Relaxed surfaces of MgHRh4Mn2Hg2 (I4/mmm)

Miller indices refer to the conventional cell with roughly a = 3.1 Å, c = 30.4 Å. A slab's termination, or an adsorbate's site, needn't be the most stable one. Unless it was free, the lattice is the bulk crystal's, which may come from another functional.

A (100) slab (8 H, 16 Hg, 8 Mg, 16 Mn and 32 Rh atoms), relaxed in r2SCAN with the first 30 atoms held:
80
Lattice="3.0938 0 0 0 30.3817 0 0 0 26.715" pbc="T T F"
H 1.547 0 11.811
Rh 1.547 1.701 11.811
Rh 1.547 4.573 11.811
Hg 1.547 8.807 11.811
Mn 1.547 12.036 11.811
Mg 1.547 15.191 11.811
Mn 1.547 18.346 11.811
Hg 1.547 21.574 11.811
Rh 1.547 25.809 11.811
Rh 1.547 28.68 11.811
Mg 0 0 13.358
Mn 0 3.155 13.358
Hg 0 6.383 13.358
Rh 0 10.618 13.358
Rh 0 13.49 13.358
H 0 15.191 13.358
Rh 0 16.892 13.358
Rh 0 19.764 13.358
Hg 0 23.998 13.358
Mn 0 27.226 13.358
H 1.547 0 14.904
Rh 1.547 1.701 14.904
Rh 1.547 4.573 14.904
Hg 1.547 8.807 14.904
Mn 1.547 12.036 14.904
Mg 1.547 15.191 14.904
Mn 1.547 18.346 14.904
Hg 1.547 21.574 14.904
Rh 1.547 25.809 14.904
Rh 1.547 28.68 14.904
Mg 0 0 7.215
Mn 0 3.239 7.285
Hg 0 6.498 7.311
Hg 0 23.884 7.311
Mn 0 27.142 7.285
Hg 1.547 9.097 8.344
Hg 1.547 21.285 8.344
Rh 1.547 1.684 8.666
Rh 1.547 28.698 8.666
H 1.547 0 8.846
Rh 1.547 4.653 8.762
Mn 1.547 12.037 8.788
Mg 1.547 15.191 8.751
Mn 1.547 18.344 8.788
Rh 1.547 25.729 8.762
Rh 0 10.571 10.218
Rh 0 13.517 10.216
Rh 0 16.865 10.216
Rh 0 19.811 10.218
Mg 0 0 10.286
Mn 0 3.156 10.264
Mn 0 27.226 10.264
Hg 0 6.453 10.353
H 0 15.191 10.393
Hg 0 23.929 10.353
Mn 0 3.108 16.365
Rh 0 13.513 16.422
Rh 0 16.869 16.422
Mn 0 27.274 16.365
Rh 0 10.617 16.451
H 0 15.191 16.509
Rh 0 19.765 16.451
Mg 0 0 16.554
Hg 0 6.449 16.634
Hg 0 23.933 16.634
Rh 1.547 4.428 17.732
Rh 1.547 25.954 17.732
Rh 1.547 1.732 17.827
Rh 1.547 28.65 17.827
Mn 1.547 12.1 17.892
Mn 1.547 18.282 17.892
Hg 1.547 8.647 18.136
Mg 1.547 15.191 18.109
Hg 1.547 21.735 18.136
H 1.547 0 18.171
Rh 0 10.698 19.182
Rh 0 19.684 19.182
Rh 0 13.439 19.365
Rh 0 16.943 19.365
H 0 15.191 19.668

A (100) slab (8 H, 16 Hg, 8 Mg, 16 Mn and 32 Rh atoms), relaxed in r2SCAN with the first 40 atoms held:
80
Lattice="3.0938 0 0 0 30.3817 0 0 0 25.1682" pbc="T T F"
H 1.547 0 10.264
Rh 1.547 1.701 10.264
Rh 1.547 4.573 10.264
Hg 1.547 8.807 10.264
Mn 1.547 12.036 10.264
Mg 1.547 15.191 10.264
Mn 1.547 18.346 10.264
Hg 1.547 21.574 10.264
Rh 1.547 25.809 10.264
Rh 1.547 28.68 10.264
Mg 0 0 11.811
Mn 0 3.155 11.811
Hg 0 6.383 11.811
Rh 0 10.618 11.811
Rh 0 13.49 11.811
H 0 15.191 11.811
Rh 0 16.892 11.811
Rh 0 19.764 11.811
Hg 0 23.998 11.811
Mn 0 27.226 11.811
H 1.547 0 13.358
Rh 1.547 1.701 13.358
Rh 1.547 4.573 13.358
Hg 1.547 8.807 13.358
Mn 1.547 12.036 13.358
Mg 1.547 15.191 13.358
Mn 1.547 18.346 13.358
Hg 1.547 21.574 13.358
Rh 1.547 25.809 13.358
Rh 1.547 28.68 13.358
Mg 0 0 14.904
Mn 0 3.155 14.904
Hg 0 6.383 14.904
Rh 0 10.618 14.904
Rh 0 13.49 14.904
H 0 15.191 14.904
Rh 0 16.892 14.904
Rh 0 19.764 14.904
Hg 0 23.998 14.904
Mn 0 27.226 14.904
H 1.547 0 6.988
Hg 1.547 8.929 7.093
Hg 1.547 21.453 7.093
Mn 1.547 12.027 7.235
Mg 1.547 15.191 7.201
Mn 1.547 18.354 7.235
Rh 1.547 1.731 7.339
Rh 1.547 28.651 7.339
Rh 1.547 4.43 7.452
Rh 1.547 25.952 7.452
Hg 0 6.453 8.523
Hg 0 23.929 8.523
Mg 0 0 8.61
Rh 0 10.606 8.704
Rh 0 13.519 8.661
Rh 0 16.863 8.661
Rh 0 19.776 8.704
Mn 0 3.101 8.804
Mn 0 27.28 8.804
H 0 15.191 8.855
H 1.547 0 16.313
Mn 1.547 12.089 16.364
Mn 1.547 18.292 16.364
Rh 1.547 1.672 16.507
Rh 1.547 4.585 16.464
Rh 1.547 25.796 16.464
Rh 1.547 28.71 16.507
Hg 1.547 8.738 16.645
Mg 1.547 15.191 16.558
Hg 1.547 21.644 16.645
Rh 0 10.761 17.716
Rh 0 19.621 17.716
Rh 0 13.46 17.829
Rh 0 16.922 17.829
Mn 0 3.164 17.933
Mn 0 27.218 17.933
Mg 0 0 17.967
Hg 0 6.262 18.075
Hg 0 24.12 18.075
H 0 15.191 18.179

A (104) slab (8 H, 16 Hg, 8 Mg, 16 Mn and 32 Rh atoms), relaxed in r2SCAN with the first 32 atoms held:
80
Lattice="3.0938 0 0 0 32.8053 0 0 0 25.6517" pbc="T T F"
Mg 0 1.167 10.677
H 0 17.57 10.677
Mn 1.547 14.064 10.919
Rh 1.547 5.986 10.969
Hg 0 26.893 11.134
Rh 0 19.145 11.319
Rh 1.547 31.813 11.468
Hg 1.547 24.065 11.652
Rh 0 12.168 11.817
Mn 0 4.089 11.867
H 1.547 0.584 12.11
Mg 1.547 16.986 12.11
Rh 0 21.805 12.402
Mn 0 29.883 12.352
Hg 1.547 9.907 12.567
Rh 1.547 2.159 12.751
Rh 0 14.827 12.9
Hg 0 7.079 13.085
Rh 1.547 27.987 13.25
Mn 1.547 19.908 13.3
Mg 0 0 13.542
H 0 16.403 13.542
Rh 1.547 4.819 13.835
Mn 1.547 12.897 13.784
Hg 0 25.726 13.999
Rh 0 17.978 14.184
Rh 1.547 30.646 14.333
Hg 1.547 22.898 14.518
Mn 0 2.922 14.732
Rh 0 11.001 14.682
Mg 1.547 15.819 14.975
H 1.547 32.222 14.975
Hg 0 7.124 6.187
Rh 0 16.968 7.436
Mn 1.547 22.182 7.696
H 0 18.727 7.773
Rh 1.547 30.253 7.85
Mg 0 2.227 7.88
Mn 1.547 15.107 8.108
Hg 0 27.925 8.154
Rh 1.547 7.113 8.401
Hg 1.547 25.187 8.418
Rh 0 20.288 8.508
Rh 1.547 0.104 8.622
Mn 0 5.194 8.966
Rh 0 13.264 9.094
Mg 1.547 18.18 9.191
H 1.547 1.652 9.321
Hg 1.547 11.001 9.482
Rh 0 23.083 9.519
Mn 0 31.046 9.579
Rh 1.547 3.275 9.847
Rh 0 15.976 10.067
Hg 0 8.412 10.241
Mn 1.547 21.109 10.423
Rh 1.547 29.131 10.401
Mn 0 28.682 15.229
Rh 0 20.66 15.251
Hg 1.547 8.574 15.411
Rh 1.547 1.01 15.584
Rh 0 13.711 15.805
Mn 1.547 18.746 16.073
Rh 1.547 26.708 16.133
Hg 0 5.985 16.169
H 0 15.334 16.33
Mg 0 31.612 16.461
Rh 1.547 3.722 16.558
Mn 1.547 11.792 16.685
Rh 0 16.883 17.029
Rh 1.547 29.504 17.144
Hg 0 24.605 17.236
Rh 0 9.873 17.251
Mn 0 1.879 17.543
Hg 1.547 21.866 17.498
Mg 1.547 14.759 17.771
Rh 0 19.539 17.802
H 1.547 31.065 17.878
Mn 0 27.61 17.956
Rh 1.547 0.018 18.216
Hg 1.547 9.865 19.465
